Relaxed surfaces of MgC2 (P42/mnm)

Miller indices refer to the conventional cell with roughly a = 4.0 Å, c = 5.0 Å. A slab's termination, or an adsorbate's site, needn't be the most stable one. Unless it was free, the lattice is the bulk crystal's, which may come from another functional.

A (001) slab (20 C and 10 Mg atoms), relaxed in r2SCAN+rVV10 with the first 12 atoms held:
30
Lattice="3.9295 0 0 0 3.9295 0 0 0 36.4208" pbc="T T F"
Mg 0 0 14.527
C 1.524 1.524 14.527
C 2.405 2.405 14.527
C 3.489 0.44 16.983
Mg 1.965 1.965 16.983
C 0.44 3.489 16.983
Mg 0 0 19.438
C 1.524 1.524 19.438
C 2.405 2.405 19.438
C 3.489 0.44 21.894
Mg 1.965 1.965 21.894
C 0.44 3.489 21.894
C 3.488 0.441 7.087
C 0.441 3.488 7.087
Mg 1.965 1.965 7.298
Mg 0 0 9.554
C 1.524 1.524 9.627
C 2.405 2.405 9.627
C 3.489 0.44 12.064
Mg 1.965 1.965 12.084
C 0.44 3.489 12.064
Mg 0 0 24.336
C 1.524 1.524 24.357
C 2.405 2.405 24.357
C 3.489 0.44 26.793
C 0.44 3.489 26.793
Mg 1.965 1.965 26.867
Mg 0 0 29.122
C 1.523 1.523 29.333
C 2.406 2.406 29.333
